Relaxed crystal structures

NaSi3BO8 (P-1), relaxed in r2SCAN:
{"group": "P-1", "cell": {"a": 7.824, "b": 7.193, "c": 6.818, "alpha": 107.02, "beta": 116.46, "gamma": 59.23}, "sites": [["Na", "2i", 0.2481, 0.0149, 0.1322], ["B", "2i", 0.8522, 0.3208, 0.2216], ["Si", "2i", 0.1964, 0.6197, 0.2097], ["Si", "2i", 0.6009, 0.2018, 0.3192], ["Si", "2i", 0.8191, 0.7279, 0.354], ["O", "2i", 0.8721, 0.2709, 0.0035], ["O", "2i", 0.61, 0.9609, 0.2747], ["O", "2i", 0.7494, 0.1932, 0.2121], ["O", "2i", 0.9819, 0.6688, 0.2349], ["O", "2i", 0.7301, 0.5497, 0.2721], ["O", "2i", 0.3492, 0.3594, 0.2036], ["O", "2i", 0.0735, 0.2371, 0.3827], ["O", "2i", 0.3255, 0.7365, 0.418]]}

LiSi5BO12 (P1), relaxed in r2SCAN:
{"group": "P1", "cell": {"a": 9.098, "b": 9.027, "c": 9.02, "alpha": 93.53, "beta": 93.38, "gamma": 93.88}, "sites": [["Li", "1a", 0.085, 0.135, 0.125], ["Li", "1a", 0.8153, 0.8513, 0.83], ["B", "1a", 0.836, 0.3029, 0.086], ["B", "1a", 0.8534, 0.1108, 0.6527], ["Si", "1a", 0.042, 0.302, 0.855], ["Si", "1a", 0.2904, 0.094, 0.8597], ["Si", "1a", 0.2834, 0.86, 0.0813], ["Si", "1a", 0.053, 0.8574, 0.3071], ["Si", "1a", 0.8334, 0.0954, 0.316], ["Si", "1a", 0.849, 0.6377, 0.1066], ["Si", "1a", 0.0699, 0.6543, 0.875], ["Si", "1a", 0.6328, 0.8784, 0.1058], ["Si", "1a", 0.6449, 0.1133, 0.8784], ["Si", "1a", 0.0725, 0.8934, 0.6562], ["O", "1a", -0.0261, 0.2562, 0.0103], ["O", "1a", 0.2397, 0.0175, 0.0138], ["O", "1a", -0.0198, 0.0083, 0.2557], ["O", "1a", 0.9227, 0.7053, 0.9569], ["O", "1a", 0.6797, 0.9495, 0.9503], ["O", "1a", 0.9259, 0.9697, 0.7039], ["O", "1a", 0.2103, 0.2465, 0.8629], ["O", "1a", 0.2129, 0.8575, 0.2394], ["O", "1a", 0.8454, 0.2475, 0.2348], ["O", "1a", 0.6933, 0.7145, 0.1072], ["O", "1a", 0.7108, 0.1047, 0.7185], ["O", "1a", 0.0616, 0.729, 0.7188], ["O", "1a", 0.9486, 0.239, 0.7077], ["O", "1a", -0.0475, 0.7098, 0.2495], ["O", "1a", 0.2253, -0.0171, 0.721], ["O", "1a", 0.6921, -0.0151, 0.2482], ["O", "1a", 0.2168, 0.7204, -0.0269], ["O", "1a", 0.7053, 0.2438, -0.0032], ["O", "1a", 0.0679, 0.48, 0.8516], ["O", "1a", 0.839, 0.4645, 0.0976], ["O", "1a", 0.4656, 0.1149, 0.8601], ["O", "1a", 0.4569, 0.8563, 0.1024], ["O", "1a", 0.0816, 0.8664, 0.4816], ["O", "1a", 0.8377, 0.1033, 0.4913]]}

LiSi5BO12 (P2), relaxed in r2SCAN:
{"group": "P2", "cell": {"a": 8.433, "b": 8.422, "c": 8.442, "beta": 90.03}, "sites": [["Li", "2e", 0.2056, 0.245, 0.2273], ["B", "2e", 0.0027, 0.5093, 0.2508], ["Si", "1b", 0, 0.2801, 0.5], ["Si", "1b", 0, 0.7351, 0.5], ["Si", "1c", 0.5, 0.2702, 0], ["Si", "1c", 0.5, 0.7538, 0], ["Si", "2e", 0.2431, 0.0067, 0.5043], ["Si", "2e", 0.2297, 0.5118, -0.0033], ["Si", "2e", 0.5012, 0.0113, 0.2505], ["O", "2e", 0.1425, 0.1586, 0.4366], ["O", "2e", 0.8604, 0.859, 0.4411], ["O", "2e", 0.4307, 0.1592, 0.1447], ["O", "2e", 0.441, 0.8682, 0.858], ["O", "2e", 0.1392, 0.4422, 0.1519], ["O", "2e", 0.8794, 0.5664, 0.146], ["O", "2e", 0.6509, 0.6523, 0.9457], ["O", "2e", 0.3495, 0.3677, 0.9395], ["O", "2e", 0.0618, 0.6347, 0.3518], ["O", "2e", 0.9459, 0.3725, 0.3454], ["O", "2e", 0.644, 0.9549, 0.641], ["O", "2e", 0.6489, 0.0744, 0.3526]]}

LiSi8BO18 (P1), relaxed in r2SCAN:
{"group": "P1", "cell": {"a": 10.473, "b": 10.479, "c": 10.527, "alpha": 75.73, "beta": 75.72, "gamma": 75.54}, "sites": [["Li", "1a", 0.505, 0.48, 0.52], ["Li", "1a", 0.0363, 0.5079, 0.9294], ["B", "1a", 0.4898, 0.2867, 0.7191], ["B", "1a", 0.0603, 0.3204, 0.8123], ["Si", "1a", 0.2522, 0.5121, 0.7234], ["Si", "1a", 0.2543, 0.7602, 0.4775], ["Si", "1a", 0.4864, 0.7642, 0.2348], ["Si", "1a", 0.7319, 0.5211, 0.2344], ["Si", "1a", 0.7272, 0.2907, 0.4853], ["Si", "1a", 0.2949, 0.1094, 0.8035], ["Si", "1a", 0.2817, 0.8778, 0.043], ["Si", "1a", 0.0577, 0.8617, 0.2757], ["Si", "1a", 0.8182, 0.0918, 0.2812], ["Si", "1a", 0.8342, 0.314, 0.0381], ["Si", "1a", 0.9197, 0.7204, 0.14], ["Si", "1a", 0.6745, 0.9637, 0.1444], ["Si", "1a", 0.6801, 0.1966, 0.8959], ["Si", "1a", 0.9277, 0.2064, 0.6731], ["Si", "1a", 0.1675, 0.9656, 0.6618], ["Si", "1a", 0.1542, 0.7286, 0.8998], ["O", "1a", 0.1284, 0.438, 0.763], ["O", "1a", 0.4134, 0.1875, 0.7335], ["O", "1a", 0.3928, 0.7907, 0.1286], ["O", "1a", 0.1434, 0.7845, 0.3885], ["O", "1a", 0.7552, 0.1804, 0.3941], ["O", "1a", 0.7639, 0.428, 0.1273], ["O", "1a", 0.2283, 0.5915, 0.8469], ["O", "1a", 0.5549, 0.272, 0.8283], ["O", "1a", 0.5478, 0.894, 0.219], ["O", "1a", 0.2399, 0.8917, 0.5365], ["O", "1a", 0.8563, 0.282, 0.5457], ["O", "1a", 0.8597, 0.5885, 0.2165], ["O", "1a", 0.1518, 0.1994, 0.8543], ["O", "1a", 0.1493, 0.9364, 0.1456], ["O", "1a", 0.8839, 0.1775, 0.1413], ["O", "1a", 0.9613, 0.3627, 0.9348], ["O", "1a", 0.3363, 0.9966, 0.9331], ["O", "1a", 0.9333, 0.9701, 0.3341], ["O", "1a", 0.8044, 0.8483, 0.103], ["O", "1a", 0.814, 0.1435, 0.7909], ["O", "1a", 0.1097, 0.851, 0.7836], ["O", "1a", 0.0184, 0.6833, 0.0011], ["O", "1a", 0.644, 0.068, 0.0113], ["O", "1a", 0.042, 0.0815, 0.6253], ["O", "1a", -0.0113, 0.3109, 0.7156], ["O", "1a", 0.0053, 0.7484, 0.2333], ["O", "1a", 0.2783, 0.0228, 0.7003], ["O", "1a", 0.7012, 0.0328, 0.254], ["O", "1a", 0.2452, 0.7691, -0.0215], ["O", "1a", 0.7203, 0.297, -0.0312], ["O", "1a", 0.4023, 0.4274, 0.6954], ["O", "1a", 0.4049, 0.7247, 0.3873], ["O", "1a", 0.6953, 0.4411, 0.3876], ["O", "1a", 0.2393, 0.6281, 0.5904], ["O", "1a", 0.5882, 0.2927, 0.5886], ["O", "1a", 0.6027, 0.636, 0.2084]]}

LiSi5BO12 (C2221), relaxed in r2SCAN:
{"group": "C222_1", "cell": {"a": 13.208, "b": 22.861, "c": 9.773}, "sites": [["Li", "8c", 0.0054, 0.3141, 0.4627], ["B", "8c", 0.1157, 0.2249, 0.3998], ["Si", "8c", 0.8914, 0.2231, 0.3895], ["Si", "8c", 0.2363, 0.3322, 0.405], ["Si", "8c", 0.1099, 0.4421, 0.4086], ["Si", "8c", 0.8863, 0.4419, 0.4094], ["Si", "8c", 0.7589, 0.3324, 0.4092], ["O", "8c", -0.0017, 0.4106, 0.4327], ["O", "8c", 0.8631, 0.2932, 0.419], ["O", "8c", 0.1392, 0.2899, 0.4182], ["O", "8c", 0.1955, 0.3966, 0.4522], ["O", "8c", 0.799, 0.3974, 0.4538], ["O", "8c", 0.0078, 0.2233, 0.4322], ["O", "8c", 0.1202, 0.4603, 0.2498], ["O", "8c", 0.2765, 0.3355, 0.2492], ["O", "8c", 0.1384, 0.206, 0.2628], ["O", "8c", 0.3279, 0.316, 0.5041], ["O", "8c", 0.1718, 0.1909, 0.4973], ["O", "4a", 0.3841, 0, 0], ["O", "4a", 0.6193, 0, 0]]}

LiSi5BO12 (Cc), relaxed in r2SCAN:
{"group": "Ia", "cell": {"a": 18, "b": 13.187, "c": 12.437, "beta": 95.43}, "sites": [["Li", "4a", 0.076, 0.0003, 0.1365], ["Li", "4a", -0.0645, 0.0013, -0.1449], ["B", "4a", 0.1637, -0.104, -0.0065], ["B", "4a", 0.0616, 0.1111, -0.2142], ["Si", "4a", 0.1579, 0.1137, -0.0194], ["Si", "4a", 0.0511, 0.2339, 0.1074], ["Si", "4a", -0.062, 0.1157, 0.2126], ["Si", "4a", -0.0602, -0.1125, 0.2149], ["Si", "4a", 0.0635, -0.2227, 0.1073], ["Si", "4a", -0.165, -0.1186, 0.0102], ["Si", "4a", -0.1694, 0.107, 0.0054], ["Si", "4a", -0.0442, -0.2271, -0.0966], ["Si", "4a", 0.0697, -0.1066, -0.2061], ["Si", "4a", -0.0506, 0.218, -0.1046], ["O", "4a", 0.1365, 0.0011, 0.023], ["O", "4a", 0.0165, 0.1269, 0.1564], ["O", "4a", 0.0159, -0.1247, 0.1533], ["O", "4a", -0.1364, -0.0066, -0.0272], ["O", "4a", -0.012, -0.1259, -0.1521], ["O", "4a", -0.01, 0.1215, -0.1542], ["O", "4a", 0.1287, 0.1942, 0.0674], ["O", "4a", -0.0614, 0.0016, 0.2581], ["O", "4a", 0.1386, -0.1736, 0.0756], ["O", "4a", -0.1258, -0.1989, -0.0634], ["O", "4a", 0.0622, 0.0062, -0.2514], ["O", "4a", -0.1332, 0.1805, -0.0792], ["O", "4a", 0.1254, 0.137, -0.1402], ["O", "4a", -0.134, -0.1368, 0.1353], ["O", "4a", -0.0057, 0.2637, 0.0031], ["O", "4a", 0.0102, -0.2661, 0.0047], ["O", "4a", -0.1325, 0.1338, 0.126], ["O", "4a", 0.1346, -0.1315, -0.1147], ["O", "4a", 0.2476, 0.1293, -0.0083], ["O", "4a", 0.2441, -0.1038, 0.0006], ["O", "4a", 0.0725, -0.1899, -0.3026], ["O", "4a", 0.056, 0.1798, -0.3058], ["O", "4a", -0.0644, 0.1915, 0.3105], ["O", "4a", -0.0554, -0.1848, 0.3166]]}

LiSi11BO24 (P1), relaxed in PBEsol:
{"group": "P1", "cell": {"a": 12.507, "b": 12.52, "c": 12.54, "alpha": 64.56, "beta": 65.09, "gamma": 64.83}, "sites": [["Li", "1a", 0.081, 0.06, 0.069], ["Li", "1a", -0.068, -0.1171, -0.0564], ["B", "1a", 0.2616, -0.1701, 0.0471], ["B", "1a", -0.0641, -0.2659, 0.16], ["Si", "1a", 0.045, -0.1804, 0.2571], ["Si", "1a", -0.1775, 0.0544, 0.2706], ["Si", "1a", -0.1744, 0.2805, 0.0467], ["Si", "1a", 0.0457, 0.2799, -0.1746], ["Si", "1a", 0.2728, 0.0468, -0.1687], ["Si", "1a", -0.0609, 0.1799, -0.2868], ["Si", "1a", -0.279, 0.174, -0.064], ["Si", "1a", 0.1691, -0.0407, -0.2913], ["Si", "1a", 0.1597, -0.2648, -0.0521], ["Si", "1a", -0.2862, -0.0451, 0.166], ["Si", "1a", 0.5467, 0.3406, 0.764], ["Si", "1a", 0.3095, 0.5611, 0.7761], ["Si", "1a", 0.3089, 0.7868, 0.5394], ["Si", "1a", 0.5398, 0.7859, 0.3072], ["Si", "1a", 0.7755, 0.5678, 0.3004], ["Si", "1a", 0.7687, 0.3455, 0.5357], ["Si", "1a", 0.432, 0.6899, 0.2059], ["Si", "1a", 0.6609, 0.4576, 0.214], ["Si", "1a", 0.6676, 0.2292, 0.4415], ["Si", "1a", 0.4461, 0.2231, 0.6728], ["Si", "1a", 0.219, 0.4522, 0.6679], ["Si", "1a", 0.2129, 0.6816, 0.437], ["O", "1a", 0.1367, -0.1135, 0.1295], ["O", "1a", -0.1107, 0.1494, 0.1412], ["O", "1a", 0.1382, 0.1462, -0.1135], ["O", "1a", -0.1522, 0.1102, -0.1596], ["O", "1a", 0.1085, -0.1355, -0.162], ["O", "1a", -0.1545, -0.1381, 0.1138], ["O", "1a", -0.0642, -0.0639, 0.3049], ["O", "1a", -0.0582, 0.3259, -0.0588], ["O", "1a", 0.3007, -0.0627, -0.0496], ["O", "1a", 0.0543, 0.0718, -0.3353], ["O", "1a", 0.0275, -0.2817, 0.0409], ["O", "1a", -0.3268, 0.0617, 0.045], ["O", "1a", -0.0116, -0.2631, 0.2407], ["O", "1a", -0.0161, 0.2618, -0.2528], ["O", "1a", -0.2754, 0.0226, 0.2454], ["O", "1a", 0.2541, 0.0105, -0.2683], ["O", "1a", -0.2468, 0.2511, -0.0123], ["O", "1a", 0.2474, -0.2455, -0.0048], ["O", "1a", 0.1104, -0.2596, 0.3663], ["O", "1a", -0.2502, 0.121, 0.3766], ["O", "1a", -0.2674, 0.3845, 0.1114], ["O", "1a", 0.115, 0.3818, -0.2627], ["O", "1a", 0.3773, 0.1175, -0.2437], ["O", "1a", 0.351, -0.2439, 0.1142], ["O", "1a", -0.128, 0.2695, -0.3913], ["O", "1a", -0.3807, 0.2699, -0.1331], ["O", "1a", 0.2472, -0.1016, -0.4007], ["O", "1a", 0.2353, -0.3753, -0.1155], ["O", "1a", -0.3977, -0.1041, 0.2472], ["O", "1a", -0.1251, -0.3599, 0.2187], ["O", "1a", 0.6365, 0.3973, 0.6303], ["O", "1a", 0.3539, 0.6584, 0.6426], ["O", "1a", 0.6381, 0.655, 0.3547], ["O", "1a", 0.3508, 0.6372, 0.3485], ["O", "1a", 0.6117, 0.3588, 0.3455], ["O", "1a", 0.351, 0.3555, 0.6208], ["O", "1a", 0.4313, 0.4517, 0.8077], ["O", "1a", 0.4263, 0.8161, 0.4254], ["O", "1a", 0.813, 0.4574, 0.4214], ["O", "1a", 0.5458, 0.5698, 0.173], ["O", "1a", 0.5553, 0.1836, 0.5556], ["O", "1a", 0.1811, 0.5625, 0.551], ["O", "1a", 0.5028, 0.2386, 0.7586], ["O", "1a", 0.4917, 0.7839, 0.2065], ["O", "1a", 0.2213, 0.5022, 0.7666], ["O", "1a", 0.7608, 0.5037, 0.2195], ["O", "1a", 0.2086, 0.7801, 0.4935], ["O", "1a", 0.7577, 0.2477, 0.4907]]}

LiSi11BO24 (P1), relaxed in r2SCAN:
{"group": "P1", "cell": {"a": 12.475, "b": 12.49, "c": 12.502, "alpha": 64.57, "beta": 65.09, "gamma": 64.83}, "sites": [["Li", "1a", 0.081, 0.06, 0.069], ["Li", "1a", -0.0695, -0.1187, -0.0566], ["B", "1a", 0.2605, -0.1704, 0.0467], ["B", "1a", -0.0651, -0.2668, 0.1602], ["Si", "1a", 0.0435, -0.1801, 0.2572], ["Si", "1a", -0.1791, 0.0541, 0.2704], ["Si", "1a", -0.1762, 0.2804, 0.0464], ["Si", "1a", 0.0445, 0.2798, -0.1752], ["Si", "1a", 0.2714, 0.0469, -0.1691], ["Si", "1a", -0.0619, 0.1796, -0.2872], ["Si", "1a", -0.2806, 0.1741, -0.0642], ["Si", "1a", 0.1676, -0.0412, -0.2913], ["Si", "1a", 0.1586, -0.2654, -0.0525], ["Si", "1a", -0.2876, -0.0456, 0.1656], ["Si", "1a", 0.5452, 0.3402, 0.7637], ["Si", "1a", 0.3086, 0.5607, 0.7757], ["Si", "1a", 0.3081, 0.7864, 0.5393], ["Si", "1a", 0.5387, 0.7856, 0.3073], ["Si", "1a", 0.7743, 0.5673, 0.3003], ["Si", "1a", 0.7675, 0.3447, 0.5356], ["Si", "1a", 0.4307, 0.6892, 0.2058], ["Si", "1a", 0.6596, 0.4574, 0.2135], ["Si", "1a", 0.6662, 0.229, 0.4412], ["Si", "1a", 0.4443, 0.223, 0.6722], ["Si", "1a", 0.2174, 0.452, 0.6676], ["Si", "1a", 0.2116, 0.6813, 0.4369], ["O", "1a", 0.135, -0.1139, 0.1296], ["O", "1a", -0.1134, 0.1493, 0.1409], ["O", "1a", 0.1373, 0.1465, -0.1145], ["O", "1a", -0.1536, 0.1113, -0.1598], ["O", "1a", 0.1078, -0.1363, -0.1621], ["O", "1a", -0.1563, -0.1388, 0.1136], ["O", "1a", -0.0657, -0.0637, 0.3045], ["O", "1a", -0.0602, 0.3248, -0.0596], ["O", "1a", 0.299, -0.0626, -0.0503], ["O", "1a", 0.0527, 0.0709, -0.3347], ["O", "1a", 0.0273, -0.2828, 0.0413], ["O", "1a", -0.3276, 0.0618, 0.045], ["O", "1a", -0.0133, -0.2623, 0.2405], ["O", "1a", -0.016, 0.2605, -0.2536], ["O", "1a", -0.2756, 0.0209, 0.2451], ["O", "1a", 0.2515, 0.0102, -0.2675], ["O", "1a", -0.249, 0.2513, -0.0123], ["O", "1a", 0.2458, -0.2455, -0.0052], ["O", "1a", 0.1097, -0.2592, 0.3656], ["O", "1a", -0.2522, 0.1216, 0.3754], ["O", "1a", -0.2682, 0.3837, 0.1118], ["O", "1a", 0.1137, 0.3815, -0.2624], ["O", "1a", 0.3754, 0.1178, -0.2447], ["O", "1a", 0.3496, -0.2439, 0.1143], ["O", "1a", -0.1299, 0.269, -0.3908], ["O", "1a", -0.3818, 0.2688, -0.1339], ["O", "1a", 0.2458, -0.1029, -0.3999], ["O", "1a", 0.2342, -0.375, -0.1166], ["O", "1a", -0.3986, -0.1049, 0.2462], ["O", "1a", -0.1262, -0.3608, 0.2194], ["O", "1a", 0.6354, 0.3958, 0.6302], ["O", "1a", 0.3523, 0.658, 0.6424], ["O", "1a", 0.6375, 0.6552, 0.354], ["O", "1a", 0.3489, 0.6369, 0.3479], ["O", "1a", 0.6114, 0.3588, 0.3453], ["O", "1a", 0.3489, 0.355, 0.6209], ["O", "1a", 0.4302, 0.4513, 0.8068], ["O", "1a", 0.4254, 0.8152, 0.4254], ["O", "1a", 0.8109, 0.4563, 0.4211], ["O", "1a", 0.5444, 0.5693, 0.1732], ["O", "1a", 0.5537, 0.1843, 0.5551], ["O", "1a", 0.1799, 0.5626, 0.551], ["O", "1a", 0.5006, 0.2394, 0.7575], ["O", "1a", 0.4903, 0.7821, 0.2078], ["O", "1a", 0.2211, 0.5019, 0.7654], ["O", "1a", 0.7584, 0.5045, 0.2193], ["O", "1a", 0.2087, 0.7791, 0.4929], ["O", "1a", 0.7558, 0.2473, 0.4908]]}

LiSi11BO24 (C2), relaxed in r2SCAN:
{"group": "C2", "cell": {"a": 16.871, "b": 9.859, "c": 5.364, "beta": 90.12}, "sites": [["Li", "2a", 0, 0, 0], ["Si", "2a", 0, 0.7288, 0], ["Si", "4c", 0.1119, 0.3783, 0.3209], ["Si", "4c", 0.1174, 0.8832, 0.3418], ["Si", "4c", 0.1276, 0.1384, 0.6796], ["Si", "4c", 0.1315, 0.6252, 0.6583], ["Si", "4c", 0.2495, 0.9852, 0.0011], ["B", "2a", 0, 0.2438, 0], ["O", "4c", 0.0324, 0.3247, 0.1973], ["O", "4c", 0.0342, 0.8364, 0.2073], ["O", "4c", 0.0611, 0.1461, 0.8946], ["O", "4c", 0.0677, 0.6359, 0.8831], ["O", "4c", 0.098, 0.5284, 0.4413], ["O", "4c", 0.0998, 0.0272, 0.4699], ["O", "4c", 0.143, 0.2812, 0.5449], ["O", "4c", 0.1449, 0.7755, 0.5474], ["O", "4c", 0.1807, 0.8906, 0.1187], ["O", "4c", 0.1837, 0.3903, 0.1203], ["O", "4c", 0.2109, 0.0851, 0.7957], ["O", "4c", 0.214, 0.5734, 0.7723]]}

LiSi11BO24 (P1), relaxed in r2SCAN:
{"group": "P1", "cell": {"a": 9.134, "b": 9.083, "c": 9.205, "alpha": 93.71, "beta": 93.46, "gamma": 93.25}, "sites": [["Li", "1a", 0.09, 0.16, 0.145], ["B", "1a", 0.8529, 0.3401, 0.1041], ["Si", "1a", 0.0648, 0.3461, 0.8848], ["Si", "1a", 0.3044, 0.1199, 0.8887], ["Si", "1a", 0.3028, 0.8925, 0.1074], ["Si", "1a", 0.0713, 0.8831, 0.3381], ["Si", "1a", 0.8491, 0.1253, 0.3282], ["Si", "1a", 0.8708, 0.6721, 0.1372], ["Si", "1a", 0.0958, 0.693, 0.9075], ["Si", "1a", 0.6504, 0.9086, 0.1297], ["Si", "1a", 0.6549, 0.1467, 0.914], ["Si", "1a", 0.0995, 0.9164, 0.6808], ["Si", "1a", 0.8663, 0.1523, 0.6738], ["O", "1a", -0.0078, 0.2945, 0.0307], ["O", "1a", 0.2558, 0.0507, 0.0432], ["O", "1a", 0.0029, 0.0403, 0.2962], ["O", "1a", 0.9628, 0.7367, 1.0056], ["O", "1a", 0.6904, 0.992, 0.9861], ["O", "1a", 0.9596, 1.0114, 0.711], ["O", "1a", 0.2203, 0.2689, 0.8793], ["O", "1a", 0.2218, 0.8785, 0.256], ["O", "1a", 0.8625, 0.2707, 0.2434], ["O", "1a", 0.7134, 0.7467, 0.1261], ["O", "1a", 0.7131, 0.1381, 0.7505], ["O", "1a", 0.0759, 0.7599, 0.7504], ["O", "1a", -0.0384, 0.2998, 0.7386], ["O", "1a", -0.0408, 0.744, 0.2883], ["O", "1a", 0.2489, 0.0033, 0.754], ["O", "1a", 0.7144, 0.0084, 0.274], ["O", "1a", 0.25, 0.7606, -0.0117], ["O", "1a", 0.7243, 0.2868, 0.0123], ["O", "1a", 0.1047, 0.5191, 0.8862], ["O", "1a", 0.858, 0.4987, 0.1297], ["O", "1a", 0.4774, 0.1529, 0.8946], ["O", "1a", 0.4752, 0.8923, 0.1398], ["O", "1a", 0.1146, 0.8878, 0.509], ["O", "1a", 0.8401, 0.1597, 0.5006]]}
